Relaxed structures from a DFT study of perovskite SrHfO3 with 1 Mg for Sr in 8 formula units; stress-free

They can include metastable forms, forms that only their symmetry keeps from distorting, and reference structures, such as a clean host or a free molecule. Many lattices were held, and may come from another functional. Learned potentials proposed many of the starting structures, and made any amorphous part.

A crystal, started in the perovskite structure (Hf8MgSr7O24), loosely relaxed in PBEsol with the lattice free:
{"group": "P-4m2", "cell": {"a": 8.077, "c": 8.117}, "sites": [["Hf", "8l", 0.2473, 0.2482, 0.2462], ["Mg", "1a", 0, 0, 0], ["O", "4h", 0.2844, 0.2844, 0], ["O", "4i", 0.218, 0.218, 0.5], ["O", "4j", 0, 0.1873, 0.1871], ["O", "4j", 0, 0.3036, 0.7703], ["O", "4k", 0.1936, 0.5, 0.275], ["O", "4k", 0.2918, 0.5, 0.7202], ["Sr", "1b", 0.5, 0.5, 0], ["Sr", "1c", 0.5, 0.5, 0.5], ["Sr", "1d", 0, 0, 0.5], ["Sr", "2g", 0, 0.5, 0.0118], ["Sr", "2g", 0, 0.5, 0.5226]]}

A crystal, started in the perovskite structure (Hf8MgSr7O24), relaxed in PBEsol with the lattice free:
{"group": "Pm", "cell": {"a": 8.111, "b": 8.117, "c": 8.121, "beta": 90.88}, "sites": [["Hf", "2c", 0.2434, 0.2484, 0.7538], ["Hf", "2c", 0.2471, 0.2473, 0.2587], ["Hf", "2c", 0.7424, 0.255, 0.7611], ["Hf", "2c", 0.7555, 0.2477, 0.2621], ["Mg", "1a", 0.9467, 0, 0.5865], ["O", "1a", 0.1673, 0, 0.7124], ["O", "1a", 0.2809, 0, 0.2866], ["O", "1a", 0.718, 0, 0.2187], ["O", "1a", 0.79, 0, 0.7936], ["O", "1b", 0.2394, 0.5, 0.2087], ["O", "1b", 0.2898, 0.5, 0.7836], ["O", "1b", 0.7116, 0.5, 0.7005], ["O", "1b", 0.785, 0.5, 0.2964], ["O", "2c", 0.0008, 0.2337, 0.2052], ["O", "2c", 0.2213, 0.2976, 0.5041], ["O", "2c", 0.2826, 0.209, 0.0018], ["O", "2c", 0.4956, 0.2023, 0.7207], ["O", "2c", 0.5038, 0.2766, 0.2939], ["O", "2c", 0.712, 0.2886, 0.0066], ["O", "2c", 0.8005, 0.1927, 0.5106], ["O", "2c", 0.9946, 0.2959, 0.7871], ["Sr", "1a", 0.0157, 0, 0.0074], ["Sr", "1a", 0.5084, 0, 0.997], ["Sr", "1a", 0.515, 0, 0.4879], ["Sr", "1b", 0.4701, 0.5, 0.5081], ["Sr", "1b", 0.4842, 0.5, 0.0277], ["Sr", "1b", 0.9888, 0.5, 0.0237], ["Sr", "1b", 0.9894, 0.5, 0.5297]]}

A crystal, started in the perovskite structure (Hf8MgSr7O24), relaxed in r2SCAN+rVV10 with the lattice free:
{"group": "Pm", "cell": {"a": 8.116, "b": 8.126, "c": 8.121, "beta": 90.75}, "sites": [["Hf", "2c", 0.2431, 0.2482, 0.7535], ["Hf", "2c", 0.247, 0.2474, 0.2586], ["Hf", "2c", 0.743, 0.2546, 0.7608], ["Hf", "2c", 0.7554, 0.2475, 0.2623], ["Mg", "1a", 0.9466, 0, 0.586], ["O", "1a", 0.1679, 0, 0.7107], ["O", "1a", 0.276, 0, 0.286], ["O", "1a", 0.7228, 0, 0.2174], ["O", "1a", 0.7901, 0, 0.7926], ["O", "1b", 0.2419, 0.5, 0.2106], ["O", "1b", 0.2879, 0.5, 0.7834], ["O", "1b", 0.712, 0.5, 0.7026], ["O", "1b", 0.7787, 0.5, 0.2985], ["O", "2c", 0.0006, 0.2374, 0.2071], ["O", "2c", 0.2225, 0.2967, 0.5041], ["O", "2c", 0.2813, 0.2096, 0.0017], ["O", "2c", 0.4958, 0.2035, 0.7219], ["O", "2c", 0.5036, 0.272, 0.2934], ["O", "2c", 0.7132, 0.2877, 0.0067], ["O", "2c", 0.8011, 0.1925, 0.5107], ["O", "2c", 0.9947, 0.2949, 0.7867], ["Sr", "1a", 0.014, 0, 0.0095], ["Sr", "1a", 0.5085, 0, 0.9983], ["Sr", "1a", 0.5119, 0, 0.4886], ["Sr", "1b", 0.4723, 0.5, 0.5065], ["Sr", "1b", 0.4855, 0.5, 0.0252], ["Sr", "1b", 0.99, 0.5, 0.5272], ["Sr", "1b", 0.9907, 0.5, 0.0219]]}

A crystal, started in the perovskite structure (Hf8MgSr7O24), relaxed in LDA with the lattice free:
{"group": "Pm", "cell": {"a": 8.043, "b": 8.049, "c": 8.052, "beta": 90.89}, "sites": [["Hf", "2c", 0.2435, 0.2483, 0.754], ["Hf", "2c", 0.2469, 0.2473, 0.2588], ["Hf", "2c", 0.7423, 0.2551, 0.761], ["Hf", "2c", 0.7555, 0.2478, 0.2622], ["Mg", "1a", 0.9468, 0, 0.5866], ["O", "1a", 0.1659, 0, 0.7125], ["O", "1a", 0.2826, 0, 0.2879], ["O", "1a", 0.7157, 0, 0.2189], ["O", "1a", 0.7905, 0, 0.7941], ["O", "1b", 0.238, 0.5, 0.2074], ["O", "1b", 0.2914, 0.5, 0.7842], ["O", "1b", 0.7113, 0.5, 0.6987], ["O", "1b", 0.7872, 0.5, 0.2964], ["O", "2c", 0.0006, 0.2326, 0.2029], ["O", "2c", 0.2201, 0.2991, 0.5042], ["O", "2c", 0.2841, 0.2079, 0.002], ["O", "2c", 0.4955, 0.2011, 0.7194], ["O", "2c", 0.5037, 0.2787, 0.295], ["O", "2c", 0.7106, 0.2893, 0.0068], ["O", "2c", 0.8018, 0.1921, 0.5107], ["O", "2c", 0.9946, 0.2969, 0.7884], ["Sr", "1a", 0.017, 0, 0.0061], ["Sr", "1a", 0.5095, 0, 0.9953], ["Sr", "1a", 0.5166, 0, 0.4868], ["Sr", "1b", 0.469, 0.5, 0.5091], ["Sr", "1b", 0.4837, 0.5, 0.0292], ["Sr", "1b", 0.9872, 0.5, 0.0246], ["Sr", "1b", 0.9887, 0.5, 0.531]]}
